Relaxed structures from a DFT study of CH3CHCHC adsorbed on Si-terminated TiSi(210) (axes b < c < a)

They can include metastable forms and reference structures, such as a clean host or a free molecule. Learned potentials proposed many of the starting structures, and made any amorphous part.

A slab (C4H5Si32Ti32), relaxed in rev-vdW-DF2 with the first 36 atoms held:
73
Lattice="10.9641 0 0 -4.5495 8.8918 0 0 0 25" pbc="T T F"
Si -0.157 1.901 6
Si 4.657 3.206 6
Si -2.432 6.347 6
Si 2.382 7.652 6
Ti 2.087 3.151 6.142
Ti 6.984 4.295 6.142
Ti -0.188 7.597 6.142
Ti 4.709 8.741 6.142
Ti 1.447 0.019 6.636
Ti 6.344 1.162 6.636
Ti -0.828 4.465 6.636
Ti 4.069 5.608 6.636
Si 3.774 1.107 6.778
Si 8.588 2.413 6.778
Si 1.499 5.553 6.778
Si 6.313 6.859 6.778
Si 8.401 0.67 8.426
Si 2.251 1.975 8.426
Si 6.126 5.116 8.426
Si -0.024 6.421 8.426
Ti -0.319 1.92 8.568
Ti 4.578 3.064 8.568
Ti -2.594 6.366 8.568
Ti 2.303 7.51 8.568
Ti 7.73 3.234 9.062
Ti 1.663 4.377 9.062
Ti 5.455 7.68 9.062
Ti -0.612 8.823 9.062
Si 6.182 1.181 9.204
Si -0.907 4.322 9.204
Si 3.907 5.627 9.204
Si -3.182 8.768 9.204
Si -0.155 0.744 10.852
Si 3.72 3.885 10.852
Si -2.43 5.19 10.852
Si 1.445 8.331 10.852
Ti 8.232 0.709 11.033
Ti 2.174 1.821 11.031
Ti 5.957 5.139 11.032
Ti -0.105 6.271 11.044
Ti 5.327 2.003 11.511
Ti -0.752 3.139 11.51
Ti 3.048 6.441 11.501
Ti -3.017 7.572 11.505
Si 1.514 4.35 11.624
Si 5.35 7.585 11.608
Si -0.758 8.794 11.625
Si 7.624 3.134 11.658
Ti -2.512 5.107 13.338
Ti -0.24 0.665 13.429
Ti 3.601 3.934 13.35
Si 3.872 8.337 13.412
Ti 1.296 8.364 13.353
Si 1.347 2.746 13.479
Si 6.16 3.937 13.515
Si -0.974 7.177 13.531
Ti 2.947 0.834 13.771
Ti 0.693 5.306 13.775
Ti 5.595 6.364 13.756
Ti 7.845 1.915 13.905
Si 5.213 1.852 14.182
Si -0.888 3.295 14.216
Si 2.978 6.297 14.195
Si -3.214 7.643 14.197
C 9.697 1.595 14.971
C 8.743 1.34 15.997
H 7.887 3.287 16.184
H 8.655 0.3 16.35
C 7.749 2.219 16.4
H 5.742 2.374 17.191
H 6.507 0.784 17.429
C 6.694 1.868 17.405
H 7.007 2.182 18.416

A slab (C4H5Si32Ti32), relaxed in rev-vdW-DF2 with the first 36 atoms held:
73
Lattice="10.9641 0 0 -4.5495 8.8918 0 0 0 25" pbc="T T F"
Si -0.157 1.901 6
Si 4.657 3.206 6
Si -2.432 6.347 6
Si 2.382 7.652 6
Ti 2.087 3.151 6.142
Ti 6.984 4.295 6.142
Ti -0.188 7.597 6.142
Ti 4.709 8.741 6.142
Ti 1.447 0.019 6.636
Ti 6.344 1.162 6.636
Ti -0.828 4.465 6.636
Ti 4.069 5.608 6.636
Si 3.774 1.107 6.778
Si 8.588 2.413 6.778
Si 1.499 5.553 6.778
Si 6.313 6.859 6.778
Si 8.401 0.67 8.426
Si 2.251 1.975 8.426
Si 6.126 5.116 8.426
Si -0.024 6.421 8.426
Ti -0.319 1.92 8.568
Ti 4.578 3.064 8.568
Ti -2.594 6.366 8.568
Ti 2.303 7.51 8.568
Ti 7.73 3.234 9.062
Ti 1.663 4.377 9.062
Ti 5.455 7.68 9.062
Ti -0.612 8.823 9.062
Si 6.182 1.181 9.204
Si -0.907 4.322 9.204
Si 3.907 5.627 9.204
Si -3.182 8.768 9.204
Si -0.155 0.744 10.852
Si 3.72 3.885 10.852
Si -2.43 5.19 10.852
Si 1.445 8.331 10.852
Ti 8.238 0.674 11.038
Ti 2.179 1.827 11.033
Ti 5.953 5.141 11.02
Ti -0.111 6.277 11.035
Ti 5.317 1.992 11.506
Ti -0.734 3.152 11.507
Ti 3.046 6.462 11.48
Ti -3.028 7.583 11.508
Si 7.647 3.108 11.585
Si 1.53 4.363 11.613
Si -0.771 8.802 11.646
Si 5.357 7.563 11.675
Ti -2.455 5.072 13.344
Ti 1.304 8.353 13.329
Ti -0.206 0.637 13.361
Si 1.285 2.739 13.442
Si 6.263 3.885 13.351
Ti 3.639 3.949 13.482
Si -0.982 7.181 13.529
Si 3.914 8.37 13.529
Ti 0.632 5.273 13.743
Ti 7.927 1.916 13.756
Ti 2.973 0.87 13.889
Ti 5.526 6.275 13.884
Si 2.849 6.351 14.083
Si 5.39 1.804 14.221
Si -0.911 3.19 14.203
Si -3.241 7.609 14.192
C 3.759 2.376 15.048
H 5.785 4.068 15.741
C 3.711 3.589 15.774
C 4.79 4.531 15.764
H 5.239 6.696 16.072
H 2.791 3.862 16.31
C 4.764 5.805 16.568
H 3.745 6.117 16.832
H 5.364 5.684 17.487

A slab (C4H5Si32Ti32), relaxed in rev-vdW-DF2 with the first 36 atoms held:
73
Lattice="10.9641 0 0 -4.5495 8.8918 0 0 0 25" pbc="T T F"
Si -0.157 1.901 6
Si 4.657 3.206 6
Si -2.432 6.347 6
Si 2.382 7.652 6
Ti 2.087 3.151 6.142
Ti 6.984 4.295 6.142
Ti -0.188 7.597 6.142
Ti 4.709 8.741 6.142
Ti 1.447 0.019 6.636
Ti 6.344 1.162 6.636
Ti -0.828 4.465 6.636
Ti 4.069 5.608 6.636
Si 3.774 1.107 6.778
Si 8.588 2.413 6.778
Si 1.499 5.553 6.778
Si 6.313 6.859 6.778
Si 8.401 0.67 8.426
Si 2.251 1.975 8.426
Si 6.126 5.116 8.426
Si -0.024 6.421 8.426
Ti -0.319 1.92 8.568
Ti 4.578 3.064 8.568
Ti -2.594 6.366 8.568
Ti 2.303 7.51 8.568
Ti 7.73 3.234 9.062
Ti 1.663 4.377 9.062
Ti 5.455 7.68 9.062
Ti -0.612 8.823 9.062
Si 6.182 1.181 9.204
Si -0.907 4.322 9.204
Si 3.907 5.627 9.204
Si -3.182 8.768 9.204
Si -0.155 0.744 10.852
Si 3.72 3.885 10.852
Si -2.43 5.19 10.852
Si 1.445 8.331 10.852
Ti 8.229 0.695 11.039
Ti 2.176 1.82 11.029
Ti 5.944 5.141 11.042
Ti -0.1 6.272 11.041
Ti 5.325 1.998 11.493
Ti -0.749 3.144 11.51
Ti 3.049 6.447 11.514
Ti -3.017 7.592 11.514
Si 7.628 3.132 11.612
Si 1.514 4.353 11.617
Si 5.355 7.577 11.647
Si -0.752 8.799 11.62
Ti -0.208 0.652 13.351
Si 6.214 3.906 13.433
Ti 3.584 3.963 13.414
Ti -2.465 5.087 13.351
Ti 1.313 8.419 13.36
Si 1.298 2.729 13.506
Si -0.954 7.195 13.524
Si 3.915 8.412 13.476
Ti 2.943 0.838 13.76
Ti 7.858 1.917 13.776
Ti 0.619 5.262 13.751
Ti 5.599 6.38 13.897
Si 5.24 1.87 14.192
Si -0.942 3.18 14.195
Si 2.863 6.385 14.196
Si -3.182 7.666 14.183
C 4.129 5.184 14.959
C 5.057 5.458 16.009
H 4.709 7.551 16.241
H 5.671 4.616 16.362
C 5.388 6.721 16.467
H -3.964 7.908 17.274
H 7.184 6.152 17.519
C 6.455 6.976 17.483
H 6.01 7.082 18.488

A slab (C4H5Si32Ti32), relaxed in rev-vdW-DF2 with the first 36 atoms held:
73
Lattice="10.9641 0 0 -4.5495 8.8918 0 0 0 25" pbc="T T F"
Si -0.157 1.901 6
Si 4.657 3.206 6
Si -2.432 6.347 6
Si 2.382 7.652 6
Ti 2.087 3.151 6.142
Ti 6.984 4.295 6.142
Ti -0.188 7.597 6.142
Ti 4.709 8.741 6.142
Ti 1.447 0.019 6.636
Ti 6.344 1.162 6.636
Ti -0.828 4.465 6.636
Ti 4.069 5.608 6.636
Si 3.774 1.107 6.778
Si 8.588 2.413 6.778
Si 1.499 5.553 6.778
Si 6.313 6.859 6.778
Si 8.401 0.67 8.426
Si 2.251 1.975 8.426
Si 6.126 5.116 8.426
Si -0.024 6.421 8.426
Ti -0.319 1.92 8.568
Ti 4.578 3.064 8.568
Ti -2.594 6.366 8.568
Ti 2.303 7.51 8.568
Ti 7.73 3.234 9.062
Ti 1.663 4.377 9.062
Ti 5.455 7.68 9.062
Ti -0.612 8.823 9.062
Si 6.182 1.181 9.204
Si -0.907 4.322 9.204
Si 3.907 5.627 9.204
Si -3.182 8.768 9.204
Si -0.155 0.744 10.852
Si 3.72 3.885 10.852
Si -2.43 5.19 10.852
Si 1.445 8.331 10.852
Ti 8.223 0.698 11.031
Ti 2.171 1.826 11.043
Ti 5.955 5.134 11.04
Ti -0.099 6.268 11.03
Ti 5.323 2.003 11.503
Ti -0.75 3.144 11.515
Ti 3.049 6.442 11.491
Ti -3.02 7.591 11.511
Si 1.516 4.352 11.618
Si 5.361 7.569 11.596
Si -0.758 8.8 11.619
Si 7.631 3.128 11.651
Ti -0.19 0.628 13.344
Ti 3.578 3.979 13.358
Ti -2.482 5.1 13.353
Si 3.94 8.333 13.385
Si 1.308 2.752 13.536
Si 6.194 3.973 13.492
Si -0.966 7.181 13.511
Ti 1.331 8.446 13.453
Ti 2.87 0.815 13.739
Ti 0.671 5.286 13.761
Ti 5.584 6.37 13.768
Ti 7.863 1.912 13.907
Si 5.088 1.974 14.137
Si -0.92 3.232 14.174
Si 2.967 6.317 14.194
Si -3.215 7.621 14.196
C 6.342 0.814 14.995
H 8.825 0.117 15.963
C 7.089 1.351 16.098
C 8.397 1.027 16.393
H 6.657 2.19 16.666
H -0.734 1.869 17.162
C 9.188 1.698 17.471
H 8.75 2.665 17.756
H 9.221 1.056 18.369

A slab (C4H5Si32Ti32), relaxed in rev-vdW-DF2 with the first 36 atoms held:
73
Lattice="10.9641 0 0 -4.5495 8.8918 0 0 0 25" pbc="T T F"
Si -0.157 1.901 6
Si 4.657 3.206 6
Si -2.432 6.347 6
Si 2.382 7.652 6
Ti 2.087 3.151 6.142
Ti 6.984 4.295 6.142
Ti -0.188 7.597 6.142
Ti 4.709 8.741 6.142
Ti 1.447 0.019 6.636
Ti 6.344 1.162 6.636
Ti -0.828 4.465 6.636
Ti 4.069 5.608 6.636
Si 3.774 1.107 6.778
Si 8.588 2.413 6.778
Si 1.499 5.553 6.778
Si 6.313 6.859 6.778
Si 8.401 0.67 8.426
Si 2.251 1.975 8.426
Si 6.126 5.116 8.426
Si -0.024 6.421 8.426
Ti -0.319 1.92 8.568
Ti 4.578 3.064 8.568
Ti -2.594 6.366 8.568
Ti 2.303 7.51 8.568
Ti 7.73 3.234 9.062
Ti 1.663 4.377 9.062
Ti 5.455 7.68 9.062
Ti -0.612 8.823 9.062
Si 6.182 1.181 9.204
Si -0.907 4.322 9.204
Si 3.907 5.627 9.204
Si -3.182 8.768 9.204
Si -0.155 0.744 10.852
Si 3.72 3.885 10.852
Si -2.43 5.19 10.852
Si 1.445 8.331 10.852
Ti 8.233 0.69 11.036
Ti 2.168 1.828 11.043
Ti 5.959 5.158 11.025
Ti -0.101 6.267 11.027
Ti 5.323 1.993 11.492
Ti -0.744 3.128 11.505
Ti 3.055 6.449 11.514
Ti -3.028 7.585 11.505
Si 7.63 3.133 11.604
Si 1.514 4.349 11.624
Si -0.76 8.798 11.616
Si 5.351 7.578 11.665
Ti -0.249 0.672 13.342
Ti 3.56 3.908 13.348
Ti 1.331 8.377 13.347
Si 6.132 3.865 13.361
Si 1.286 2.736 13.536
Ti -2.575 5.135 13.469
Si -0.926 7.197 13.456
Si 3.891 8.373 13.536
Ti 2.972 0.876 13.758
Ti 7.865 1.912 13.758
Ti 0.662 5.281 13.77
Ti 5.586 6.337 13.908
Si 5.255 1.841 14.193
Si -0.959 3.216 14.195
Si 2.929 6.287 14.18
Si -3.141 7.778 14.181
C 7.396 6.128 15.008
H 5.492 4.344 15.949
C 6.483 6.228 16.114
C 5.463 5.343 16.393
H 6.468 7.166 16.692
H 3.451 5.256 17.168
C 4.46 5.561 17.482
H 4.421 6.614 17.795
H 4.719 4.949 18.363
